Relaxed structures from a DFT study of B on C's site at the 90° Shockley partial in C (Fd-3m)

They can include metastable forms and reference structures, such as a clean host or a free molecule. Learned potentials proposed many of the starting structures, and made any amorphous part.

The defect in the dipole's cell (BC575, net moment 1 μB), relaxed in r2SCAN:
576
Lattice="12.3639 -12.4029 0.0097 13.8274 12.4029 -0.0127 0 0 10.0687" pbc="T T T"
C 12.921 -10.568 0.015
C 14.334 -10.037 0.017
C 9.909 -8.524 0.011
C 14.275 -8.492 0.012
C 11.36 -7.993 0.011
C 15.699 -7.961 0.009
C 6.919 -6.463 0.01
C 11.338 -6.44 0.009
C 15.687 -6.434 0.007
C 12.797 -5.925 0.009
C 12.819 -4.379 0.008
C 17.147 -4.409 0.007
C 14.285 -3.873 0.007
C 18.594 -3.925 0.019
C 5.401 -3.848 0.003
C 9.896 -3.843 0.005
C 18.632 -2.396 0.027
C 22.826 -2.422 0
C 9.96 -2.287 0.008
C 14.356 -2.328 0.005
C 2.359 -1.814 0.015
C 11.478 -1.79 0.007
C 2.193 -0.246 0.032
C 11.631 -0.244 0.017
C 0.704 0.264 0.016
C 4.979 0.317 0.046
C 13.117 0.259 0.004
C 13.254 1.806 0.007
C 22.377 1.763 0.008
C 4.832 1.893 0.007
C 8.998 1.93 0.018
C 19.267 2.221 0.037
C 14.741 2.311 0.003
C 23.81 2.328 0.007
C 10.432 2.376 0.007
C 19.268 3.813 0.011
C 10.487 3.902 0.005
C 14.818 3.858 0.002
C 20.754 4.348 0.003
C 11.934 4.394 0.003
C 16.304 4.361 0.001
C 7.638 5.948 -0.002
C 11.956 5.927 0.003
C 16.32 5.922 0.001
C 9.08 6.436 0.011
C 13.402 6.439 0.001
C 17.788 6.445 0.004
C 9.076 7.946 0.024
C 13.383 7.982 -0.001
C 17.767 8.012 -0.002
C 10.502 8.461 -0.002
C 14.821 8.505 -0.002
C 14.755 10.053 -0.003
C 11.855 10.542 -0.01
C 20.075 -1.938 0.118
C 8.777 0.447 0.174
C 20.406 -0.459 0.413
C 7.273 0.458 0.843
C 21.898 -0.448 1.091
C 6.946 1.945 1.139
C 7.662 -3.814 1.234
C 7.674 -2.232 1.203
C 9.264 -1.74 1.249
C 18.1 -0.319 1.231
C 15.297 0.24 1.24
C 24.739 0.244 1.248
C 8.327 2.475 1.249
C 5.481 4.459 1.231
C 10.75 -10.587 1.27
C 12.174 -10.052 1.273
C 12.106 -8.504 1.27
C 16.424 -8.469 1.261
C 9.146 -8.028 1.269
C 13.542 -7.982 1.269
C 9.128 -6.45 1.264
C 13.524 -6.439 1.267
C 17.841 -6.438 1.255
C 19.285 -5.956 1.266
C 6.179 -5.939 1.269
C 10.601 -5.926 1.267
C 14.97 -5.925 1.266
C 19.291 -4.456 1.277
C 10.618 -4.365 1.266
C 14.992 -4.39 1.265
C 6.17 -4.347 1.259
C 20.722 -3.97 1.314
C 12.103 -3.86 1.267
C 16.444 -3.893 1.264
C 16.506 -2.355 1.261
C 3.129 -2.32 1.274
C 12.172 -2.313 1.268
C 17.956 -1.88 1.269
C 22.118 -1.945 1.262
C 4.589 -1.761 1.282
C 13.663 -1.808 1.263
C 13.8 -0.263 1.256
C 4.434 -0.198 1.343
C 9.517 -0.189 1.312
C 2.89 0.293 1.304
C 10.975 0.282 1.284
C 19.901 1.698 1.337
C 11.103 1.832 1.269
C 15.45 1.784 1.254
C 2.711 1.856 1.268
C 21.537 2.218 1.27
C 12.566 2.328 1.266
C 16.979 2.274 1.254
C 4.099 2.403 1.259
C 17.034 3.834 1.258
C 21.492 3.818 1.26
C 12.638 3.871 1.263
C 8.347 3.96 1.258
C 18.53 4.336 1.271
C 9.786 4.425 1.263
C 14.104 4.378 1.261
C 9.8 5.936 1.268
C 14.127 5.925 1.26
C 18.533 5.924 1.262
C 11.238 6.439 1.263
C 15.587 6.44 1.259
C 11.225 7.966 1.261
C 15.566 7.995 1.258
C 12.649 8.492 1.257
C 17.02 8.528 1.258
C 12.59 10.033 1.252
C 14.002 10.566 1.254
C 13.852 12.138 1.254
C 20.719 -2.474 1.352
C 19.553 0.155 1.469
C 7.371 -0.158 2.317
C 22.491 0.197 2.443
C 6.205 2.47 2.435
C 12.925 -10.567 2.531
C 14.336 -10.035 2.534
C 9.904 -8.528 2.526
C 14.275 -8.493 2.528
C 11.358 -7.996 2.527
C 15.7 -7.968 2.525
C 6.918 -6.464 2.526
C 11.337 -6.442 2.525
C 15.686 -6.441 2.523
C 8.39 -5.925 2.52
C 12.797 -5.926 2.525
C 17.123 -5.938 2.518
C 12.819 -4.38 2.524
C 17.138 -4.427 2.523
C 8.395 -4.339 2.511
C 18.576 -3.962 2.528
C 14.285 -3.873 2.523
C 5.433 -3.819 2.522
C 9.891 -3.836 2.525
C 18.596 -2.476 2.537
C 22.825 -2.406 2.527
C 9.944 -2.277 2.53
C 14.355 -2.33 2.52
C 5.39 -2.219 2.514
C 2.351 -1.816 2.528
C 11.472 -1.786 2.532
C 15.819 -1.834 2.517
C 7.02 -1.698 2.451
C 15.948 -0.283 2.502
C 24.035 -0.293 2.482
C 2.187 -0.245 2.538
C 11.624 -0.243 2.546
C 17.406 0.187 2.474
C 0.71 0.264 2.522
C 13.121 0.261 2.53
C 17.66 1.739 2.536
C 13.259 1.806 2.523
C 22.338 1.761 2.501
C 4.807 1.943 2.525
C 8.966 1.879 2.517
C 14.75 2.31 2.518
C 23.797 2.32 2.51
C 10.416 2.353 2.525
C 19.262 3.813 2.549
C 10.479 3.891 2.522
C 14.821 3.859 2.518
C 6.202 3.967 2.473
C 20.755 4.346 2.524
C 11.931 4.388 2.521
C 16.307 4.362 2.518
C 7.632 4.454 2.509
C 11.954 5.923 2.52
C 16.323 5.925 2.516
C 7.639 5.954 2.52
C 9.082 6.436 2.531
C 13.4 6.437 2.518
C 17.797 6.449 2.519
C 9.079 7.942 2.545
C 13.382 7.98 2.516
C 17.778 8.027 2.514
C 10.501 8.467 2.525
C 14.819 8.503 2.515
C 14.752 10.051 2.512
C 11.85 10.546 2.507
C 19.978 -1.947 2.647
C 8.823 0.318 2.553
C 19.252 2.23 2.581
C 5.028 0.446 2.697
C 19.65 -0.459 2.943
C 6.52 0.453 3.376
C 18.146 -0.448 3.613
C 21.944 -0.318 3.739
C 6.849 1.933 3.671
C 10.74 -10.589 3.782
C 12.17 -10.054 3.787
C 12.103 -8.506 3.786
C 16.422 -8.463 3.788
C 9.156 -8.011 3.786
C 13.541 -7.984 3.786
C 9.135 -6.443 3.78
C 13.522 -6.441 3.784
C 17.843 -6.438 3.775
C 6.178 -5.94 3.785
C 10.604 -5.923 3.783
C 14.967 -5.928 3.783
C 19.285 -5.949 3.788
C 10.621 -4.365 3.782
C 14.989 -4.396 3.782
C 19.292 -4.445 3.797
C 6.169 -4.35 3.778
C 20.726 -3.959 3.819
C 12.105 -3.86 3.783
C 16.436 -3.904 3.781
C 7.657 -3.815 3.769
C 16.491 -2.378 3.779
C 3.119 -2.329 3.78
C 12.176 -2.314 3.784
C 7.667 -2.229 3.751
C 17.924 -1.931 3.769
C 22.091 -1.895 3.779
C 4.558 -1.762 3.778
C 13.666 -1.808 3.78
C 9.225 -1.741 3.809
C 13.805 -0.261 3.782
C 4.286 -0.191 3.84
C 15.291 0.242 3.769
C 24.732 0.245 3.754
C 2.84 0.287 3.807
C 10.925 0.288 3.818
C 20.125 1.727 3.846
C 11.094 1.832 3.787
C 15.444 1.788 3.779
C 2.706 1.86 3.786
C 12.565 2.326 3.781
C 16.965 2.284 3.78
C 21.584 2.29 3.788
C 4.099 2.419 3.786
C 8.291 2.394 3.759
C 17.028 3.841 3.78
C 21.523 3.848 3.78
C 8.33 3.924 3.767
C 12.638 3.871 3.779
C 18.525 4.347 3.792
C 9.776 4.407 3.779
C 14.105 4.377 3.778
C 5.484 4.455 3.752
C 9.795 5.927 3.784
C 14.126 5.924 3.776
C 18.531 5.928 3.78
C 11.236 6.432 3.779
C 15.586 6.438 3.776
C 11.224 7.959 3.777
C 15.564 7.992 3.773
C 12.649 8.491 3.774
C 17.016 8.524 3.772
C 12.591 10.036 3.769
C 14.004 10.567 3.77
C 13.856 12.138 3.76
C 20.717 -2.453 3.852
C 9.371 -0.194 3.857
C 20.496 0.175 3.988
C 6.428 -0.177 4.83
C 12.92 -10.568 5.05
C 9.908 -8.523 5.046
C 14.275 -8.492 5.046
C 11.359 -7.993 5.046
C 15.699 -7.961 5.043
C 6.919 -6.461 5.044
C 11.338 -6.44 5.043
C 15.687 -6.434 5.042
C 8.393 -5.927 5.037
C 12.797 -5.925 5.043
C 17.129 -5.929 5.036
C 12.819 -4.379 5.042
C 17.147 -4.409 5.041
C 8.4 -4.348 5.027
C 14.285 -3.873 5.041
C 5.401 -3.848 5.037
C 9.896 -3.843 5.039
C 22.824 -2.42 5.034
C 5.342 -2.291 5.027
C 9.96 -2.287 5.042
C 14.356 -2.328 5.039
C 2.359 -1.814 5.049
C 11.478 -1.79 5.041
C 15.828 -1.834 5.032
C 6.797 -1.724 4.962
C 15.996 -0.29 5.002
C 24.084 -0.288 5.013
C 17.552 0.193 4.964
C 22.638 0.19 4.98
C 0.704 0.264 5.05
C 13.117 0.259 5.037
C 17.7 1.739 5.014
C 13.254 1.806 5.038
C 22.373 1.763 5.038
C 4.832 1.893 5.041
C 14.742 2.311 5.035
C 23.807 2.328 5.036
C 10.432 2.376 5.041
C 6.207 2.45 4.968
C 19.268 3.818 5.048
C 10.487 3.902 5.039
C 14.818 3.859 5.036
C 6.197 3.957 5.001
C 20.754 4.35 5.039
C 7.631 4.444 5.024
C 11.935 4.394 5.038
C 16.304 4.362 5.039
C 7.638 5.948 5.033
C 11.956 5.927 5.037
C 16.32 5.922 5.035
C 9.08 6.436 5.046
C 13.402 6.44 5.035
C 17.789 6.446 5.036
C 13.383 7.982 5.033
C 17.767 8.012 5.03
C 10.502 8.462 5.032
C 14.821 8.505 5.032
C 14.755 10.053 5.032
C 11.854 10.542 5.024
C 14.333 -10.037 5.051
C 18.593 -3.925 5.053
C 18.632 -2.395 5.061
C 20.074 -1.937 5.148
C 2.193 -0.246 5.066
C 11.631 -0.244 5.051
C 4.979 0.317 5.081
C 8.998 1.93 5.052
C 19.27 2.223 5.062
C 9.076 7.946 5.059
C 8.777 0.447 5.208
C 20.402 -0.456 5.445
C 7.273 0.458 5.877
C 21.894 -0.446 6.123
C 7.674 -2.231 6.237
C 6.946 1.945 6.173
C 10.745 -10.587 6.303
C 12.172 -10.052 6.307
C 12.104 -8.505 6.304
C 16.424 -8.469 6.296
C 9.143 -8.028 6.303
C 13.542 -7.982 6.304
C 9.128 -6.449 6.299
C 13.523 -6.439 6.301
C 17.841 -6.438 6.289
C 19.285 -5.956 6.3
C 6.179 -5.937 6.303
C 10.601 -5.927 6.302
C 14.97 -5.925 6.3
C 19.291 -4.455 6.311
C 10.618 -4.365 6.301
C 14.992 -4.39 6.299
C 6.17 -4.345 6.292
C 20.722 -3.968 6.348
C 12.102 -3.861 6.301
C 16.444 -3.893 6.299
C 7.662 -3.813 6.268
C 16.505 -2.355 6.296
C 3.128 -2.32 6.309
C 12.172 -2.313 6.302
C 17.956 -1.88 6.304
C 22.116 -1.943 6.295
C 4.589 -1.761 6.317
C 13.662 -1.809 6.297
C 9.264 -1.74 6.284
C 13.8 -0.263 6.289
C 18.101 -0.315 6.269
C 9.517 -0.189 6.346
C 15.295 0.239 6.274
C 24.736 0.244 6.283
C 2.889 0.293 6.338
C 10.975 0.282 6.318
C 19.941 1.702 6.329
C 11.103 1.832 6.303
C 15.446 1.786 6.283
C 2.711 1.856 6.303
C 21.529 2.21 6.295
C 12.567 2.328 6.3
C 16.969 2.268 6.293
C 4.099 2.403 6.294
C 8.327 2.475 6.283
C 17.034 3.834 6.295
C 21.49 3.82 6.295
C 12.638 3.871 6.297
C 8.347 3.961 6.293
C 18.532 4.348 6.311
C 9.786 4.425 6.297
C 14.105 4.378 6.295
C 5.481 4.459 6.266
C 9.8 5.937 6.302
C 14.127 5.925 6.294
C 18.531 5.931 6.291
C 11.238 6.44 6.297
C 15.587 6.44 6.293
C 11.224 7.967 6.295
C 15.566 7.995 6.292
C 12.649 8.492 6.292
C 17.02 8.528 6.292
C 12.589 10.034 6.286
C 14.001 10.567 6.288
C 13.85 12.138 6.288
C 20.718 -2.471 6.385
C 4.434 -0.198 6.377
C 19.555 0.16 6.504
C 7.371 -0.157 7.351
C 8.397 -4.337 7.545
C 5.39 -2.219 7.549
C 7.02 -1.698 7.485
C 15.943 -0.291 7.535
C 24.033 -0.294 7.516
C 17.39 0.183 7.509
C 22.487 0.197 7.48
C 22.332 1.759 7.537
C 23.792 2.318 7.544
C 6.205 2.47 7.47
C 6.202 3.967 7.507
C 7.632 4.454 7.544
C 13.382 7.98 7.55
C 17.778 8.028 7.548
C 14.819 8.503 7.549
C 14.752 10.051 7.547
C 11.849 10.546 7.542
C 12.923 -10.568 7.565
C 14.335 -10.035 7.568
C 9.901 -8.529 7.56
C 14.275 -8.493 7.562
C 11.357 -7.997 7.561
C 15.699 -7.968 7.559
C 6.923 -6.458 7.56
C 11.336 -6.442 7.56
C 15.686 -6.441 7.558
C 8.392 -5.921 7.554
C 12.796 -5.927 7.56
C 17.123 -5.938 7.553
C 12.818 -4.381 7.559
C 17.138 -4.426 7.557
C 18.576 -3.961 7.563
C 14.284 -3.874 7.558
C 5.433 -3.819 7.557
C 9.891 -3.835 7.56
C 18.596 -2.473 7.572
C 22.824 -2.405 7.561
C 9.945 -2.277 7.564
C 14.353 -2.332 7.554
C 2.351 -1.817 7.562
C 11.472 -1.786 7.566
C 15.815 -1.837 7.551
C 2.187 -0.245 7.572
C 11.625 -0.242 7.58
C 0.709 0.264 7.556
C 8.823 0.318 7.588
C 13.121 0.261 7.564
C 17.633 1.722 7.567
C 13.259 1.806 7.557
C 4.807 1.943 7.56
C 8.967 1.879 7.551
B 19.244 2.215 7.631
C 14.748 2.31 7.552
C 10.417 2.353 7.559
C 10.479 3.891 7.556
C 14.821 3.858 7.552
C 19.265 3.854 7.578
C 11.931 4.388 7.555
C 16.307 4.362 7.553
C 20.749 4.356 7.558
C 11.954 5.923 7.554
C 16.323 5.925 7.551
C 7.639 5.955 7.555
C 9.082 6.437 7.565
C 13.4 6.437 7.552
C 17.796 6.45 7.553
C 9.078 7.943 7.579
C 10.5 8.467 7.559
C 19.977 -1.944 7.682
C 5.028 0.445 7.731
C 19.651 -0.453 7.983
C 6.52 0.453 8.41
C 18.143 -0.446 8.645
C 6.849 1.933 8.705
C 10.738 -10.59 8.817
C 12.169 -10.055 8.821
C 12.102 -8.507 8.821
C 16.422 -8.463 8.822
C 9.154 -8.012 8.82
C 13.54 -7.984 8.821
C 9.134 -6.443 8.815
C 13.522 -6.441 8.819
C 17.843 -6.437 8.809
C 6.178 -5.939 8.819
C 10.604 -5.923 8.817
C 14.967 -5.929 8.817
C 19.285 -5.949 8.822
C 10.62 -4.365 8.816
C 14.988 -4.396 8.817
C 19.292 -4.445 8.831
C 6.17 -4.349 8.813
C 12.104 -3.861 8.817
C 16.436 -3.904 8.815
C 7.658 -3.815 8.803
C 16.49 -2.378 8.813
C 3.119 -2.329 8.815
C 12.176 -2.314 8.818
C 7.667 -2.229 8.785
C 17.924 -1.93 8.804
C 22.093 -1.896 8.815
C 4.558 -1.762 8.813
C 13.665 -1.808 8.815
C 9.225 -1.74 8.843
C 13.804 -0.262 8.817
C 21.945 -0.322 8.778
C 15.288 0.24 8.804
C 24.731 0.245 8.788
C 2.84 0.286 8.841
C 11.094 1.832 8.822
C 15.439 1.789 8.817
C 2.706 1.86 8.82
C 12.566 2.326 8.816
C 16.95 2.277 8.81
C 21.586 2.283 8.836
C 4.099 2.419 8.82
C 8.291 2.394 8.793
C 17.028 3.84 8.811
C 21.52 3.846 8.814
C 8.33 3.924 8.802
C 12.638 3.871 8.813
C 9.776 4.407 8.813
C 14.105 4.377 8.812
C 18.525 4.355 8.822
C 5.484 4.455 8.786
C 9.795 5.927 8.818
C 14.126 5.923 8.81
C 18.529 5.934 8.818
C 11.236 6.432 8.813
C 15.586 6.438 8.81
C 11.224 7.959 8.811
C 15.564 7.992 8.807
C 12.649 8.491 8.808
C 17.016 8.523 8.807
C 12.591 10.035 8.803
C 14.004 10.567 8.804
C 13.856 12.138 8.794
C 20.726 -3.958 8.854
C 20.717 -2.452 8.887
C 4.286 -0.191 8.874
C 9.371 -0.194 8.892
C 10.926 0.288 8.852
C 20.151 1.704 8.913
C 20.503 0.17 9.04
C 6.428 -0.177 9.865
C 6.797 -1.724 9.997
C 15.996 -0.29 10.036
C 24.085 -0.288 10.049
C 17.551 0.193 9.996
C 22.641 0.189 10.017
C 17.697 1.739 10.043
C 6.207 2.45 10.002
C 6.197 3.957 10.035
C 8.392 -5.928 10.071
C 17.129 -5.929 10.071
C 8.4 -4.349 10.061
C 5.342 -2.291 10.062
C 15.828 -1.834 10.067
C 7.631 4.444 10.058
